Relaxed surfaces of LaPd2Ga2 (I4/mmm)

Miller indices refer to the conventional cell with roughly a = 4.3 Å, c = 10.1 Å. A slab's termination, or an adsorbate's site, needn't be the most stable one. Unless it was free, the lattice is the bulk crystal's, which may come from another functional.

A (103) slab (6 Ga, 3 La and 6 Pd atoms), relaxed in r2SCAN with the first 8 atoms held:
15
Lattice="4.433 0 0 -2.2165 8.3285 0 0 0 22.313" pbc="T T F"
Ga 0 7.213 6.911
Pd 2.217 1.358 6.951
Ga 0 2.286 7.383
La 2.217 4.762 7.409
Pd 2.217 8.011 7.874
Pd 0 6.299 9.239
Ga 0 3.801 9.609
La 2.217 1.25 9.907
Ga 2.217 7.105 10.219
Pd 2.217 4.593 10.554
Pd 0 2.856 11.943
La 0 6.107 12.405
Ga 0 0.258 12.451
Pd 2.217 1.193 12.865
Ga 2.217 3.667 12.882

A (103) slab with H added as an adsorbate (12 Ga, 1 H, 6 La and 12 Pd atoms), relaxed in r2SCAN with the first 16 atoms held:
31
Lattice="2.2165 8.3285 0 -8.866 0 0 0 0 22.313" pbc="T T F"
Ga -4.433 7.213 6.911
Ga 0 7.213 6.911
Pd -6.65 1.358 6.951
Pd -2.217 1.358 6.951
Ga -4.433 2.286 7.383
Ga 0 2.286 7.383
La -6.65 4.762 7.409
La -2.217 4.762 7.409
Pd -6.65 8.011 7.874
Pd -2.217 8.011 7.874
Pd -4.433 6.299 9.239
Pd 0 6.299 9.239
Ga -4.433 3.801 9.609
Ga 0 3.801 9.609
La -6.65 1.25 9.907
La -2.217 1.25 9.907
Ga -6.649 7.115 10.233
Ga -2.217 7.099 10.196
Pd -6.649 4.61 10.543
Pd -2.216 4.59 10.554
Pd -4.44 2.952 11.98
Pd -0.004 2.965 11.962
Ga 0.005 0.353 12.378
La -4.343 6.161 12.447
Ga -4.446 0.293 12.463
La -0.088 6.189 12.452
Pd -6.656 1.31 12.787
Pd -2.215 1.269 12.793
Ga -2.22 3.733 12.917
Ga -6.66 3.791 12.895
H -2.222 7.073 13.317

A (103) slab with H added as an adsorbate (12 Ga, 1 H, 6 La and 12 Pd atoms), relaxed in r2SCAN with the first 16 atoms held:
31
Lattice="2.2165 8.3285 0 -8.866 0 0 0 0 22.313" pbc="T T F"
Ga -4.433 7.213 6.911
Ga 0 7.213 6.911
Pd -6.65 1.358 6.951
Pd -2.217 1.358 6.951
Ga -4.433 2.286 7.383
Ga 0 2.286 7.383
La -6.65 4.762 7.409
La -2.217 4.762 7.409
Pd -6.65 8.011 7.874
Pd -2.217 8.011 7.874
Pd -4.433 6.299 9.239
Pd 0 6.299 9.239
Ga -4.433 3.801 9.609
Ga 0 3.801 9.609
La -6.65 1.25 9.907
La -2.217 1.25 9.907
Ga -6.65 7.104 10.217
Ga -2.216 7.09 10.212
Pd -2.216 4.574 10.496
Pd -6.652 4.612 10.57
Pd -4.441 2.934 11.98
Pd -0.001 2.94 11.971
Ga -4.433 0.349 12.429
Ga -0.003 0.337 12.367
La -4.319 6.135 12.449
La -0.116 6.176 12.457
Pd -6.659 1.245 12.825
Pd -2.207 1.242 12.871
Ga -6.66 3.735 12.907
Ga -2.218 3.72 12.861
H -2.215 5.36 13.62

A (103) slab with CO added as an adsorbate (1 C, 12 Ga, 6 La, 1 O and 12 Pd atoms), relaxed in r2SCAN with the first 16 atoms held:
32
Lattice="2.2165 8.3285 0 -8.866 0 0 0 0 22.313" pbc="T T F"
Ga -4.433 7.213 6.911
Ga 0 7.213 6.911
Pd -6.65 1.358 6.951
Pd -2.217 1.358 6.951
Ga -4.433 2.286 7.383
Ga 0 2.286 7.383
La -6.65 4.762 7.409
La -2.217 4.762 7.409
Pd -6.65 8.011 7.874
Pd -2.217 8.011 7.874
Pd -4.433 6.299 9.239
Pd 0 6.299 9.239
Ga -4.433 3.801 9.609
Ga 0 3.801 9.609
La -6.65 1.25 9.907
La -2.217 1.25 9.907
Ga -6.654 7.106 10.208
Ga -2.218 7.117 10.213
Pd -2.221 4.621 10.496
Pd -6.651 4.61 10.553
Pd 0.104 2.876 11.916
Pd -4.351 2.913 11.952
Ga 0.035 0.342 12.341
Ga -4.368 0.288 12.419
La -0.067 6.146 12.569
La -4.4 6.198 12.553
Pd -6.583 1.211 12.82
Pd -2.165 1.253 12.83
Ga -2.066 3.719 12.824
Ga -6.578 3.691 12.86
C -2.1 5.742 13.865
O -3.114 5.767 14.57

A (103) slab with CO added as an adsorbate (1 C, 12 Ga, 6 La, 1 O and 12 Pd atoms), relaxed in r2SCAN with the first 16 atoms held:
32
Lattice="2.2165 8.3285 0 -8.866 0 0 0 0 22.313" pbc="T T F"
Ga -4.433 7.213 6.911
Ga 0 7.213 6.911
Pd -6.65 1.358 6.951
Pd -2.217 1.358 6.951
Ga -4.433 2.286 7.383
Ga 0 2.286 7.383
La -6.65 4.762 7.409
La -2.217 4.762 7.409
Pd -6.65 8.011 7.874
Pd -2.217 8.011 7.874
Pd -4.433 6.299 9.239
Pd 0 6.299 9.239
Ga -4.433 3.801 9.609
Ga 0 3.801 9.609
La -6.65 1.25 9.907
La -2.217 1.25 9.907
Ga -6.639 7.077 10.204
Ga -2.227 7.101 10.21
Pd -6.647 4.556 10.611
Pd -2.219 4.591 10.574
Pd -4.464 2.857 11.936
Pd 0.006 2.855 11.929
Ga -4.509 0.331 12.388
Ga 0.065 0.33 12.389
La -4.439 6.124 12.396
La 0.008 6.134 12.374
Pd -2.223 1.128 12.817
Ga -6.668 3.565 12.915
Ga -2.224 3.61 12.865
Pd -6.653 1.106 13.355
C -6.679 1.052 15.305
O -6.694 0.924 16.441

A (103) slab (12 Ga, 6 La and 12 Pd atoms), relaxed in r2SCAN with the first 16 atoms held:
30
Lattice="2.2165 8.3285 0 -8.866 0 0 0 0 22.313" pbc="T T F"
Ga -4.433 7.213 6.911
Ga 0 7.213 6.911
Pd -6.65 1.358 6.951
Pd -2.217 1.358 6.951
Ga -4.433 2.286 7.383
Ga 0 2.286 7.383
La -6.65 4.762 7.409
La -2.217 4.762 7.409
Pd -6.65 8.011 7.874
Pd -2.217 8.011 7.874
Pd -4.433 6.299 9.239
Pd 0 6.299 9.239
Ga -4.433 3.801 9.609
Ga 0 3.801 9.609
La -6.65 1.25 9.907
La -2.217 1.25 9.907
Ga -6.649 7.106 10.217
Ga -2.216 7.103 10.217
Pd -6.649 4.596 10.547
Pd -2.216 4.591 10.549
Pd -0.017 2.874 11.95
Pd -4.448 2.868 11.95
Ga -4.442 0.28 12.442
Ga -0.007 0.289 12.438
La -4.429 6.121 12.397
La -0.004 6.122 12.398
Pd -6.657 1.203 12.864
Pd -2.224 1.201 12.864
Ga -6.666 3.678 12.877
Ga -2.235 3.677 12.883
